Relaxed point defects in BaHfTe3 (Pnma)

Each is one defect in a periodic cell, named by the atoms that it adds and removes. Nearby atoms may have rearranged, and its site needn't be the most stable one. Unless it was free, the lattice is the bulk crystal's, which may come from another functional.

One Te vacancy (Ba12Hf12Te35, charge +2), loosely relaxed in r2SCAN+rVV10:
59
Lattice="9.6954 0 0 0 12.8394 0 0 0 16.025" pbc="T T T"
Te 3.253 3.132 0.028
Te 3.266 11.856 0.027
Te 6.451 1.066 0.055
Te 6.456 5.369 0.105
Te 6.468 9.603 0.109
Hf 1.355 1.07 0.456
Hf 1.566 5.367 0.943
Hf 1.579 9.619 0.934
Te 9.477 3.132 1.726
Te 9.449 7.49 1.74
Te 9.485 11.846 1.734
Ba 5.685 3.231 2.806
Ba 5.412 7.485 2.832
Ba 5.69 11.748 2.805
Te 2.792 5.216 3.433
Te 2.797 9.756 3.431
Te 7.676 1.07 4.611
Te 7.656 5.405 4.582
Te 7.656 9.567 4.581
Ba 0.763 7.492 5.233
Ba 0.575 3.257 5.319
Ba 0.574 11.729 5.306
Te 4.536 3.176 6.241
Te 4.541 11.8 6.241
Te 4.528 7.489 6.311
Hf 6.369 1.062 7.093
Hf 6.384 5.351 7.074
Hf 6.387 9.609 7.075
Te 1.609 1.063 7.893
Te 1.588 5.351 7.968
Te 1.586 9.622 7.964
Te 8.047 3.235 8.072
Te 8.07 7.496 8.055
Te 8.05 11.758 8.071
Hf 3.267 3.219 8.94
Hf 3.27 11.768 8.938
Hf 3.262 7.497 8.978
Te 5.112 1.073 9.718
Te 5.115 5.345 9.717
Te 5.116 9.64 9.72
Ba 9.014 1.07 10.667
Ba 9.043 5.361 10.793
Ba 9.045 9.618 10.792
Te 2.055 3.2 11.436
Te 2.056 11.79 11.434
Te 2.076 7.494 11.49
Te 6.937 3.211 12.587
Te 6.915 7.494 12.631
Te 6.934 11.771 12.594
Ba 4.226 1.073 13.207
Ba 4.198 5.325 13.256
Ba 4.194 9.659 13.263
Te 0.18 1.074 14.098
Te 0.303 5.328 14.318
Te 0.3 9.653 14.319
Hf 8.064 3.282 15.113
Hf 8.202 7.485 15.082
Hf 8.07 11.7 15.117
Te 3.266 7.494 15.974

One Ba vacancy (Ba11Hf12Te36, charge -2), relaxed in r2SCAN+rVV10:
59
Lattice="9.6954 0 0 0 12.8394 0 0 0 16.025" pbc="T T T"
Te 6.429 1.061 0.075
Te 6.447 5.326 0.062
Te 6.447 9.641 0.061
Hf 1.58 1.051 0.915
Hf 1.595 5.295 0.906
Hf 1.606 9.639 0.915
Te 9.421 3.213 1.717
Te 9.434 7.485 1.715
Te 9.428 11.759 1.72
Ba 5.512 7.493 2.749
Ba 5.496 3.203 2.764
Ba 5.5 11.777 2.766
Te 2.792 5.368 3.438
Te 2.796 9.608 3.447
Te 2.782 1.065 3.451
Te 7.62 1.069 4.594
Te 7.623 5.349 4.581
Te 7.621 9.624 4.58
Ba 0.65 3.22 5.201
Ba 0.647 7.494 5.213
Ba 0.646 11.763 5.201
Te 4.571 3.219 6.3
Te 4.577 7.489 6.303
Te 4.568 11.76 6.298
Hf 6.377 1.063 7.109
Hf 6.406 5.34 7.091
Hf 6.408 9.632 7.091
Te 1.584 1.067 7.877
Te 1.584 5.357 7.919
Te 1.587 9.615 7.921
Te 8.091 3.224 8.071
Te 8.088 7.498 8.09
Te 8.091 11.77 8.078
Hf 3.248 7.49 8.941
Hf 3.246 3.187 8.971
Hf 3.249 11.797 8.97
Te 5.092 1.072 9.735
Te 5.096 5.343 9.715
Te 5.092 9.644 9.714
Ba 9.048 1.07 10.782
Ba 9.059 5.35 10.828
Ba 9.071 9.631 10.834
Te 2.039 3.159 11.423
Te 2.044 11.84 11.423
Te 2.116 7.494 11.478
Te 6.955 3.163 12.569
Te 6.875 7.496 12.615
Te 6.964 11.826 12.567
Ba 4.218 5.183 13.236
Ba 4.219 9.802 13.231
Te 0.296 1.073 14.316
Te 0.268 5.351 14.317
Te 0.27 9.633 14.32
Hf 8.107 3.158 15.064
Hf 8.136 7.496 15.105
Hf 8.11 11.826 15.064
Te 3.255 7.498 15.925
Te 3.242 3.192 15.96
Te 3.237 11.798 15.958

One Hf vacancy (Ba12Hf11Te36, charge -2), relaxed in r2SCAN+rVV10:
59
Lattice="9.6954 0 0 0 12.8394 0 0 0 16.025" pbc="T T T"
Te 6.463 1.065 0.13
Te 6.479 5.315 0.118
Te 6.47 9.601 0.083
Hf 1.577 5.286 0.887
Hf 1.602 9.738 0.859
Te 9.535 3.23 1.686
Te 9.461 7.484 1.675
Te 9.386 11.645 1.723
Ba 5.378 3.162 2.779
Ba 5.486 7.481 2.758
Ba 5.397 11.762 2.761
Te 2.75 1.036 3.45
Te 2.776 5.376 3.432
Te 2.766 9.57 3.423
Te 7.607 1.054 4.56
Te 7.603 5.325 4.562
Te 7.594 9.617 4.581
Ba 0.692 3.17 5.135
Ba 0.682 11.778 5.142
Ba 0.612 7.482 5.197
Te 4.569 3.192 6.313
Te 4.574 7.485 6.301
Te 4.573 11.779 6.313
Hf 6.438 1.063 7.08
Hf 6.417 5.33 7.066
Hf 6.405 9.633 7.08
Te 1.595 5.331 7.916
Te 1.592 9.627 7.924
Te 1.574 1.059 7.966
Te 8.1 3.211 8.082
Te 8.084 7.494 8.086
Te 8.097 11.784 8.085
Hf 3.262 3.201 8.941
Hf 3.263 7.495 8.925
Hf 3.267 11.786 8.939
Te 5.115 1.073 9.732
Te 5.116 5.35 9.706
Te 5.11 9.626 9.719
Ba 9.017 5.343 10.796
Ba 9.009 9.662 10.796
Ba 9.018 1.073 10.925
Te 2.061 3.237 11.447
Te 2.033 7.513 11.418
Te 2.066 11.777 11.445
Te 6.938 7.511 12.583
Te 6.919 3.235 12.659
Te 6.886 11.788 12.656
Ba 4.234 5.408 13.208
Ba 4.216 9.642 13.26
Ba 4.139 1.096 13.366
Te 0.332 1.064 14.349
Te 0.249 5.365 14.273
Te 0.243 9.634 14.275
Hf 8.15 7.475 15.138
Hf 8.255 3.119 15.174
Hf 8.239 11.821 15.172
Te 3.329 3.398 15.85
Te 3.228 7.512 15.905
Te 3.231 11.721 15.889

One Hf vacancy (Ba12Hf11Te36, charge -3, atomic moments summing to 0.6 μB), loosely relaxed in r2SCAN+rVV10:
59
Lattice="9.6954 0 0 0 12.8394 0 0 0 16.025" pbc="T T T"
Te 6.462 1.064 0.107
Te 6.471 5.339 0.084
Te 6.453 9.599 0.052
Hf 1.579 5.276 0.877
Hf 1.596 9.75 0.868
Te 9.478 3.269 1.698
Te 9.468 7.485 1.676
Te 9.385 11.657 1.725
Ba 5.389 3.173 2.745
Ba 5.494 7.486 2.723
Ba 5.401 11.77 2.727
Te 2.793 5.382 3.428
Te 2.784 9.578 3.428
Te 2.806 1.054 3.485
Te 7.606 1.058 4.567
Te 7.598 5.333 4.572
Te 7.594 9.624 4.584
Ba 0.709 3.169 5.098
Ba 0.703 11.797 5.106
Ba 0.619 7.483 5.169
Te 4.582 3.197 6.314
Te 4.581 7.488 6.3
Te 4.583 11.78 6.314
Hf 6.438 1.07 7.087
Hf 6.414 5.336 7.077
Hf 6.405 9.643 7.086
Te 1.595 5.333 7.907
Te 1.593 9.627 7.91
Te 1.575 1.06 7.955
Te 8.107 3.211 8.096
Te 8.093 7.495 8.1
Te 8.106 11.784 8.096
Hf 3.27 3.197 8.933
Hf 3.265 7.49 8.922
Hf 3.27 11.783 8.932
Te 5.112 1.07 9.736
Te 5.106 5.352 9.715
Te 5.1 9.624 9.721
Ba 9.007 5.333 10.82
Ba 9.001 9.658 10.817
Ba 9.007 1.071 10.935
Te 2.068 3.228 11.437
Te 2.03 7.504 11.41
Te 2.069 11.772 11.439
Te 6.932 7.502 12.578
Te 6.898 3.223 12.66
Te 6.88 11.778 12.658
Ba 4.222 5.396 13.252
Ba 4.213 9.625 13.284
Ba 4.13 1.085 13.396
Te 0.249 5.364 14.269
Te 0.254 9.626 14.274
Te 0.322 1.064 14.351
Hf 8.135 7.477 15.149
Hf 8.257 3.127 15.181
Hf 8.249 11.809 15.18
Te 3.288 3.355 15.865
Te 3.22 7.506 15.927
Te 3.249 11.703 15.897

One interstitial Te atom (Ba12Hf12Te37, charge -2), relaxed in r2SCAN+rVV10:
61
Lattice="9.6954 0 0 0 12.8394 0 0 0 16.025" pbc="T T T"
Te 6.523 1.035 0.116
Te 6.525 5.377 0.113
Hf 1.901 1.198 0.735
Hf 1.86 5.181 0.766
Hf 1.24 9.672 0.999
Te 8.157 9.656 1.531
Te 9.609 3.199 1.662
Te 0.042 7.042 1.73
Te 0.016 12.28 1.727
Ba 5.67 3.211 2.75
Ba 5.467 7.537 2.688
Ba 5.469 11.726 2.7
Te 2.953 1.124 3.371
Te 2.95 5.279 3.38
Te 2.759 9.629 3.383
Te 7.665 1.03 4.594
Te 7.668 5.378 4.59
Te 7.681 9.623 4.828
Ba 0.725 3.208 5.14
Ba 0.742 7.467 5.199
Ba 0.742 11.795 5.196
Te 4.603 3.202 6.308
Te 4.579 7.483 6.284
Te 4.576 11.765 6.286
Hf 6.435 1.057 7.086
Hf 6.432 5.335 7.078
Hf 6.355 9.615 7.208
Te 1.581 1.092 7.904
Te 1.581 5.311 7.906
Te 1.569 9.622 7.918
Te 8.103 3.21 8.068
Te 8.081 7.468 8.127
Te 8.082 11.792 8.128
Hf 3.237 7.478 8.89
Hf 3.241 11.799 8.891
Hf 3.263 3.217 8.958
Te 5.102 1.057 9.713
Te 5.101 5.361 9.705
Te 5.054 9.626 9.768
Ba 8.933 5.313 10.847
Ba 8.934 9.625 10.832
Ba 8.932 1.094 10.852
Te 1.944 7.403 11.338
Te 1.943 11.859 11.337
Te 2.082 3.218 11.448
Te 6.873 3.209 12.667
Te 6.967 7.503 12.667
Te 6.941 11.753 12.668
Ba 3.866 9.629 12.989
Ba 4.267 0.98 13.19
Ba 4.279 5.449 13.193
Te 0.254 1.039 14.321
Te 0.245 5.408 14.318
Te 0.285 9.645 14.284
Hf 8.288 3.228 15.114
Hf 8.097 7.686 15.408
Hf 8.061 11.577 15.389
Te 5.922 9.591 15.502
Te 3.552 3.233 15.729
Te 3.186 7.515 15.886
Te 3.193 11.73 15.859

One interstitial Te atom (Ba12Hf12Te37, charge -1, atomic moments summing to 0.6 μB), relaxed in r2SCAN+rVV10:
61
Lattice="9.6954 0 0 0 12.8394 0 0 0 16.025" pbc="T T T"
Te 6.51 1.023 0.138
Te 6.512 5.368 0.134
Hf 1.918 1.223 0.745
Hf 1.843 5.181 0.781
Hf 1.273 9.673 0.955
Te 8.126 9.692 1.49
Te 9.615 3.189 1.662
Te 0.031 7.051 1.713
Te 0.047 12.256 1.702
Ba 5.65 3.204 2.78
Ba 5.463 7.517 2.75
Ba 5.439 11.728 2.755
Te 2.931 1.123 3.377
Te 2.935 5.279 3.381
Te 2.734 9.613 3.37
Te 7.672 1.027 4.579
Te 7.677 5.369 4.582
Te 7.687 9.62 4.8
Ba 0.719 3.205 5.169
Ba 0.735 7.463 5.231
Ba 0.739 11.792 5.22
Te 4.597 3.205 6.309
Te 4.573 7.487 6.289
Te 4.57 11.767 6.29
Hf 6.437 1.06 7.072
Hf 6.433 5.337 7.069
Hf 6.365 9.618 7.19
Te 1.586 1.093 7.922
Te 1.588 5.314 7.923
Te 1.58 9.623 7.926
Te 8.101 3.213 8.057
Te 8.086 7.472 8.109
Te 8.085 11.796 8.113
Hf 3.241 7.478 8.9
Hf 3.241 11.8 8.902
Hf 3.27 3.219 8.967
Te 5.113 1.06 9.706
Te 5.113 5.363 9.7
Te 5.071 9.63 9.75
Ba 8.953 1.093 10.843
Ba 8.958 5.325 10.827
Ba 8.948 9.632 10.802
Te 1.962 7.436 11.361
Te 1.96 11.842 11.36
Te 2.077 3.217 11.454
Te 6.886 3.224 12.664
Te 6.965 7.511 12.656
Te 6.937 11.759 12.677
Ba 3.963 9.641 12.973
Ba 4.268 0.997 13.161
Ba 4.276 5.448 13.161
Te 0.245 1.038 14.341
Te 0.244 5.399 14.33
Te 0.247 9.642 14.265
Hf 8.256 3.223 15.113
Hf 8.084 7.651 15.368
Hf 8.049 11.594 15.356
Te 3.545 3.246 15.715
Te 5.879 9.509 15.661
Te 3.181 7.54 15.837
Te 3.196 11.731 15.829

One interstitial Ba atom (Ba13Hf12Te36, charge +2), relaxed in r2SCAN+rVV10:
61
Lattice="9.6954 0 0 0 12.8394 0 0 0 16.025" pbc="T T T"
Te 6.419 5.488 0.115
Te 6.224 1.058 0.157
Te 7.341 9.669 0.579
Ba 4.431 8.241 0.699
Hf 1.49 5.064 0.84
Hf 1.719 1.032 0.851
Hf 0.772 9.799 0.948
Te 9.402 3.123 1.74
Te 9.422 7.177 1.827
Te 9.328 12.24 1.82
Ba 5.639 3.266 2.842
Ba 5.621 11.797 2.951
Te 3.097 5.624 3.072
Te 2.641 9.643 3.157
Te 2.959 1.085 3.342
Ba 6.26 7.357 3.363
Te 7.763 1.149 4.688
Te 7.949 5.141 4.847
Te 7.899 9.78 4.765
Ba 1.033 3.237 5.186
Ba 0.879 7.503 5.264
Ba 0.865 11.856 5.26
Te 4.62 3.265 6.316
Te 4.634 7.51 6.309
Te 4.612 11.767 6.301
Hf 6.457 1.086 7.123
Hf 6.462 5.334 7.219
Hf 6.477 9.653 7.16
Te 1.624 1.116 7.942
Te 1.624 5.352 7.943
Te 1.623 9.656 7.927
Te 8.134 7.516 8.118
Te 8.12 11.823 8.134
Te 8.117 3.206 8.166
Hf 3.254 7.53 8.918
Hf 3.288 11.822 8.906
Hf 3.286 3.237 8.958
Te 5.116 1.083 9.745
Te 5.119 9.645 9.739
Te 5.122 5.406 9.777
Ba 8.852 5.357 10.829
Ba 8.89 9.653 10.783
Ba 8.861 1.093 10.86
Te 1.895 7.453 11.324
Te 1.899 11.865 11.313
Te 1.972 3.217 11.392
Te 6.726 3.205 12.664
Te 6.709 11.741 12.697
Te 6.853 7.605 12.879
Ba 3.846 9.705 12.937
Ba 4.101 5.341 13.14
Ba 4.027 1.038 13.201
Te 0.172 4.869 14.206
Te 0.137 10.006 14.186
Te 0.213 1.158 14.325
Hf 8.621 7.369 15.029
Hf 8.025 12.082 15.092
Hf 7.856 3.201 15.189
Te 1.934 7.452 15.153
Te 3.331 3.208 15.888
Te 3.16 11.569 15.952

One interstitial Hf atom (Ba12Hf13Te36, charge +4), loosely relaxed in r2SCAN+rVV10:
61
Lattice="9.6954 0 0 0 12.8394 0 0 0 16.025" pbc="T T T"
Te 6.261 9.649 0.12
Te 6.446 1.125 0.162
Te 6.48 5.29 0.175
Hf 1.714 1.256 0.915
Hf 1.714 5.143 0.917
Hf 1.974 9.595 0.961
Hf 8.5 9.643 1.631
Te 9.456 3.206 1.71
Te 9.568 7.184 1.771
Te 9.559 12.089 1.783
Ba 5.536 3.21 2.915
Ba 5.355 7.411 2.9
Ba 5.343 11.847 2.905
Te 2.756 1.129 3.463
Te 2.757 5.283 3.464
Te 2.765 9.623 3.555
Te 7.675 9.623 4.353
Te 7.655 1.035 4.578
Te 7.659 5.378 4.578
Ba 0.613 3.21 5.307
Ba 0.707 7.46 5.352
Ba 0.704 11.795 5.354
Te 4.569 3.208 6.329
Te 4.572 7.492 6.325
Te 4.566 11.759 6.33
Hf 6.425 1.079 7.073
Hf 6.431 5.336 7.077
Hf 6.338 9.624 7.217
Te 1.633 1.079 7.987
Te 1.637 5.323 7.983
Te 8.095 7.528 8.035
Te 1.632 9.622 7.99
Te 8.092 11.743 8.033
Te 8.088 3.213 8.093
Hf 3.333 3.209 9.004
Hf 3.255 7.457 8.981
Hf 3.259 11.81 8.983
Te 5.172 1.044 9.736
Te 5.17 5.371 9.731
Te 5.136 9.626 9.741
Ba 9.085 9.627 10.746
Ba 9.067 1.055 10.753
Ba 9.056 5.359 10.755
Te 2.081 3.215 11.478
Te 2.055 7.503 11.501
Te 2.053 11.754 11.501
Te 6.974 3.207 12.595
Te 6.962 7.556 12.647
Te 6.964 11.718 12.633
Ba 4.263 1.061 13.14
Ba 4.284 5.354 13.131
Ba 4.164 9.634 13.152
Te 0.341 1.115 14.316
Te 0.342 5.302 14.309
Te 0.088 9.637 14.774
Hf 8.154 3.208 15.076
Hf 8.145 7.227 15.075
Hf 8.115 12.044 15.071
Te 3.414 3.223 15.859
Te 3.276 7.418 15.908
Te 3.248 11.836 15.919

One interstitial Hf atom (Ba12Hf13Te36, charge +3, atomic moments summing to 0.7 μB), loosely relaxed in r2SCAN+rVV10:
61
Lattice="9.6954 0 0 0 12.8394 0 0 0 16.025" pbc="T T T"
Te 6.425 1.126 0.137
Te 6.464 5.286 0.149
Te 6.34 9.657 0.142
Hf 1.712 1.25 0.899
Hf 1.724 5.187 0.906
Hf 1.872 9.575 0.933
Te 9.481 3.205 1.695
Hf 8.602 9.643 1.685
Te 9.534 7.109 1.773
Te 9.516 12.157 1.775
Ba 5.527 3.211 2.897
Ba 5.354 7.433 2.87
Ba 5.337 11.838 2.875
Te 2.768 1.134 3.46
Te 2.768 5.292 3.467
Te 2.74 9.62 3.529
Te 7.679 9.626 4.398
Te 7.645 1.042 4.588
Te 7.645 5.376 4.585
Ba 0.62 3.212 5.291
Ba 0.708 7.46 5.337
Ba 0.716 11.802 5.33
Te 4.575 3.209 6.333
Te 4.574 7.497 6.326
Te 4.567 11.758 6.33
Hf 6.424 1.077 7.08
Hf 6.428 5.337 7.082
Hf 6.349 9.625 7.206
Te 1.632 1.078 7.983
Te 1.636 5.328 7.983
Te 1.625 9.626 7.992
Te 8.099 11.745 8.04
Te 8.094 3.214 8.096
Te 8.097 7.528 8.051
Hf 3.33 3.21 9.002
Hf 3.256 7.466 8.983
Hf 3.26 11.808 8.984
Te 5.163 1.048 9.738
Te 5.16 5.372 9.735
Te 5.137 9.63 9.741
Ba 9.061 1.051 10.77
Ba 9.056 5.358 10.772
Ba 9.077 9.627 10.778
Te 2.081 3.212 11.475
Te 2.061 7.509 11.505
Te 2.057 11.75 11.503
Te 6.971 3.205 12.591
Te 6.952 7.535 12.641
Te 6.951 11.73 12.627
Ba 4.264 1.062 13.165
Ba 4.285 5.351 13.16
Ba 4.185 9.636 13.191
Te 0.322 1.101 14.314
Te 0.332 5.301 14.302
Te 0.076 9.63 14.707
Hf 8.149 3.2 15.089
Hf 8.153 7.23 15.075
Hf 8.108 12.021 15.084
Te 3.416 3.216 15.861
Te 3.322 7.41 15.911
Te 3.267 11.829 15.931

Te in place of one Ba atom (Ba11Hf12Te37, charge +2), relaxed in r2SCAN+rVV10:
60
Lattice="9.6954 0 0 0 12.8394 0 0 0 16.025" pbc="T T T"
Te 6.401 5.325 0.09
Te 6.401 9.631 0.086
Hf 1.646 1.062 0.882
Hf 1.555 5.34 0.907
Hf 1.548 9.627 0.92
Te 9.401 7.481 1.682
Te 9.42 3.166 1.821
Te 9.423 11.79 1.822
Ba 5.412 3.2 2.781
Ba 5.459 7.486 2.789
Ba 5.407 11.769 2.767
Te 2.745 1.061 3.449
Te 2.732 5.344 3.425
Te 2.73 9.628 3.431
Te 7.65 1.059 4.511
Te 7.592 5.316 4.552
Te 7.588 9.654 4.553
Ba 0.57 7.484 5.181
Ba 0.67 3.208 5.278
Ba 0.666 11.764 5.279
Te 4.569 7.489 6.311
Te 4.602 3.138 6.39
Te 4.603 11.836 6.404
Hf 6.569 1.064 7.016
Hf 6.405 5.341 7.054
Hf 6.41 9.622 7.058
Te 1.615 5.383 7.912
Te 1.612 9.566 7.914
Te 1.631 1.058 7.967
Te 8.113 3.223 8.093
Te 8.08 7.491 8.057
Te 8.117 11.764 8.091
Hf 3.184 3.303 8.991
Hf 3.334 7.492 8.974
Hf 3.173 11.669 8.998
Te 5.031 1.054 9.704
Te 5.134 5.324 9.73
Te 5.132 9.638 9.732
Ba 9.162 1.067 10.73
Ba 9.147 5.377 10.701
Ba 9.139 9.601 10.705
Te 2.112 3.129 11.513
Te 2.091 7.489 11.464
Te 2.105 11.842 11.517
Te 6.913 7.479 12.557
Te 5.191 1.06 12.665
Te 6.98 3.25 12.697
Te 6.988 11.727 12.676
Ba 4.148 5.289 13.236
Ba 4.149 9.679 13.234
Te 0.259 1.062 14.342
Te 0.172 5.316 14.266
Te 0.174 9.646 14.275
Hf 8.014 7.469 15.12
Hf 8.252 3.175 15.344
Hf 8.253 11.778 15.334
Te 6.339 1.057 15.888
Te 3.204 3.211 15.923
Te 3.151 7.49 15.885
Te 3.201 11.767 15.909

Te in place of one Ba atom (Ba11Hf12Te37, charge -2), relaxed in r2SCAN+rVV10:
60
Lattice="9.6954 0 0 0 12.8394 0 0 0 16.025" pbc="T T T"
Te 3.224 11.809 0.039
Te 6.466 5.352 0.069
Te 6.456 9.667 0.085
Te 6.522 1.104 0.156
Hf 1.623 1.12 0.939
Hf 1.592 5.318 0.902
Hf 1.643 9.621 0.895
Te 9.45 3.246 1.75
Te 9.439 7.508 1.714
Te 9.477 11.777 1.847
Ba 5.51 7.508 2.748
Ba 5.499 3.224 2.779
Ba 5.489 11.788 2.789
Te 2.808 5.378 3.428
Te 2.795 9.612 3.444
Te 2.795 1.093 3.481
Te 7.623 1.077 4.581
Te 7.618 5.358 4.574
Te 7.626 9.628 4.578
Ba 0.653 3.237 5.209
Ba 0.648 7.483 5.183
Ba 0.664 11.766 5.251
Te 4.557 3.234 6.287
Te 4.569 7.489 6.298
Te 4.555 11.748 6.272
Hf 6.357 1.085 7.078
Hf 6.386 5.343 7.076
Hf 6.388 9.634 7.077
Te 1.559 1.09 7.857
Te 1.584 5.341 7.915
Te 1.571 9.569 7.873
Te 8.055 3.218 8.082
Te 8.064 7.48 8.065
Te 8.057 11.783 8.078
Hf 3.245 7.468 8.938
Hf 3.196 11.773 8.891
Hf 3.265 3.159 8.959
Te 5.045 1.021 9.69
Te 5.098 5.34 9.712
Te 5.073 9.656 9.706
Ba 9.04 1.108 10.737
Ba 8.978 9.58 10.706
Ba 9.091 5.34 10.822
Te 1.851 11.74 11.276
Te 2.081 3.122 11.436
Te 2.082 7.497 11.46
Te 7.042 3.218 12.607
Te 6.885 7.512 12.614
Te 7.082 11.826 12.714
Te 4.699 0.307 13.011
Ba 4.247 5.19 13.217
Ba 4.148 9.82 13.222
Te 0.347 1.079 14.349
Te 0.297 5.389 14.321
Te 0.248 9.698 14.304
Hf 8.191 3.178 15.098
Hf 8.127 7.511 15.119
Hf 8.261 11.856 15.366
Te 3.267 7.517 15.904
Te 3.267 3.217 15.961

Te in place of one Ba atom (Ba11Hf12Te37, charge +1, atomic moments summing to 0.6 μB), relaxed in r2SCAN+rVV10:
60
Lattice="9.6954 0 0 0 12.8394 0 0 0 16.025" pbc="T T T"
Te 6.437 1.056 0.091
Te 6.423 5.329 0.094
Te 6.416 9.629 0.085
Hf 1.67 1.058 0.877
Hf 1.587 5.341 0.886
Hf 1.577 9.624 0.898
Te 9.433 7.481 1.668
Te 9.474 3.186 1.829
Te 9.47 11.769 1.821
Ba 5.434 3.21 2.805
Ba 5.472 7.484 2.783
Ba 5.427 11.76 2.795
Te 2.749 1.062 3.442
Te 2.743 5.352 3.411
Te 2.742 9.612 3.414
Te 7.646 1.057 4.516
Te 7.617 5.334 4.551
Te 7.614 9.629 4.553
Ba 0.614 7.483 5.215
Ba 0.664 3.213 5.279
Ba 0.662 11.758 5.276
Te 4.569 3.198 6.31
Te 4.565 7.484 6.303
Te 4.568 11.771 6.313
Hf 6.45 1.062 7.005
Hf 6.407 5.34 7.052
Hf 6.408 9.621 7.054
Te 1.604 1.059 7.931
Te 1.61 5.363 7.937
Te 1.61 9.596 7.932
Te 8.084 3.21 8.066
Te 8.084 7.49 8.056
Te 8.085 11.77 8.066
Hf 3.241 3.228 8.959
Hf 3.304 7.491 8.957
Hf 3.241 11.746 8.962
Te 5.102 1.067 9.637
Te 5.129 5.332 9.719
Te 5.128 9.64 9.722
Ba 9.096 1.071 10.717
Ba 9.101 5.347 10.711
Ba 9.103 9.622 10.71
Te 2.057 7.489 11.449
Te 2.103 3.114 11.467
Te 2.093 11.856 11.464
Te 6.912 7.484 12.563
Te 6.898 11.803 12.734
Te 6.897 3.176 12.754
Te 5.051 1.064 12.899
Ba 4.126 5.287 13.209
Ba 4.126 9.686 13.208
Te 0.263 1.062 14.336
Te 0.179 5.303 14.267
Te 0.184 9.664 14.273
Hf 8.036 7.474 15.118
Hf 8.263 3.163 15.37
Hf 8.251 11.791 15.355
Te 3.245 3.199 15.917
Te 3.188 7.489 15.862
Te 3.242 11.775 15.906

Te in place of one Ba atom (Ba11Hf12Te37, charge -1, atomic moments summing to 0.6 μB), loosely relaxed in r2SCAN+rVV10:
60
Lattice="9.6954 0 0 0 12.8394 0 0 0 16.025" pbc="T T T"
Te 6.438 1.087 0.045
Te 3.21 11.787 0.041
Te 6.453 5.349 0.057
Te 6.453 9.662 0.082
Hf 1.614 1.126 0.932
Hf 1.576 5.326 0.915
Hf 1.615 9.597 0.908
Te 9.412 3.231 1.723
Te 9.42 7.499 1.717
Te 9.448 11.79 1.834
Ba 5.495 3.206 2.755
Ba 5.496 7.506 2.753
Ba 5.489 11.792 2.777
Te 2.794 5.365 3.429
Te 2.78 9.625 3.442
Te 2.787 1.087 3.472
Te 7.628 1.072 4.573
Te 7.604 5.353 4.563
Te 7.622 9.633 4.575
Ba 0.646 3.232 5.21
Ba 0.637 7.486 5.195
Ba 0.666 11.769 5.257
Te 4.556 3.209 6.307
Te 4.564 7.495 6.303
Te 4.558 11.764 6.29
Hf 6.393 1.077 7.076
Hf 6.385 5.34 7.068
Hf 6.395 9.629 7.076
Te 1.58 1.086 7.882
Te 1.583 5.347 7.927
Te 1.582 9.583 7.905
Te 8.066 3.225 8.072
Te 8.07 7.479 8.059
Te 8.068 11.779 8.081
Hf 3.225 11.768 8.92
Hf 3.249 3.187 8.982
Hf 3.255 7.469 8.951
Te 5.083 1.043 9.721
Te 5.109 5.344 9.716
Te 5.095 9.65 9.719
Ba 9.061 1.117 10.724
Ba 9.034 9.572 10.701
Ba 9.095 5.353 10.815
Te 1.91 11.779 11.335
Te 2.078 3.135 11.456
Te 2.092 7.495 11.469
Te 7.045 3.23 12.573
Te 6.892 7.52 12.602
Te 7.092 11.804 12.685
Te 4.72 0.323 13.093
Ba 4.252 5.199 13.206
Ba 4.162 9.773 13.235
Te 0.337 1.079 14.342
Te 0.292 5.395 14.313
Te 0.243 9.69 14.293
Hf 8.186 3.211 15.056
Hf 8.107 7.503 15.11
Hf 8.269 11.836 15.344
Te 3.254 7.516 15.916
Te 3.252 3.226 15.958

Ba in place of one Te atom (Ba13Hf12Te35, charge +2), relaxed in r2SCAN+rVV10:
60
Lattice="9.6954 0 0 0 12.8394 0 0 0 16.025" pbc="T T T"
Te 6.192 5.509 0.196
Te 6.2 9.461 0.195
Hf 1.512 5.465 0.893
Hf 1.526 9.54 0.894
Hf 1.816 1.053 1.278
Te 9.486 3.113 1.596
Te 9.472 11.852 1.616
Te 9.361 7.491 1.768
Ba 5.541 3.193 2.766
Ba 5.544 11.771 2.771
Ba 5.346 7.484 2.915
Te 2.737 5.276 3.382
Te 2.745 9.697 3.389
Te 2.915 1.062 3.691
Te 7.638 1.065 4.548
Te 7.615 5.358 4.538
Te 7.613 9.609 4.541
Ba 0.684 7.491 5.23
Ba 0.611 3.24 5.253
Ba 0.608 11.735 5.258
Te 4.55 3.231 6.32
Te 4.503 7.484 6.333
Te 4.549 11.746 6.326
Hf 6.376 1.067 7.019
Hf 6.402 5.387 7.04
Hf 6.395 9.583 7.038
Te 1.658 1.063 7.89
Te 8.066 3.272 7.988
Te 1.609 5.341 7.999
Te 1.609 9.621 7.995
Te 8.066 11.714 7.985
Te 8.077 7.495 8.064
Hf 3.276 3.222 8.96
Hf 3.282 7.495 9.021
Hf 3.27 11.767 8.967
Te 5.156 1.069 9.707
Te 5.135 5.324 9.744
Te 5.135 9.657 9.748
Ba 8.891 1.065 10.332
Ba 9.047 5.377 10.783
Ba 9.046 9.597 10.789
Te 2.009 3.098 11.505
Te 2.071 7.491 11.511
Te 2.007 11.884 11.512
Te 6.882 7.489 12.633
Te 7.236 3.133 12.673
Te 7.248 11.853 12.683
Ba 4.572 1.068 13.177
Ba 4.21 5.312 13.199
Ba 4.217 9.664 13.208
Ba 0.459 1.096 13.933
Te 0.24 5.397 14.316
Te 0.247 9.59 14.319
Hf 8.085 7.479 15.156
Hf 7.907 3.668 15.329
Hf 7.931 11.297 15.33
Te 3.099 3.081 15.832
Te 3.119 11.89 15.825
Te 3.193 7.497 15.863
Te 6.723 1.06 15.979
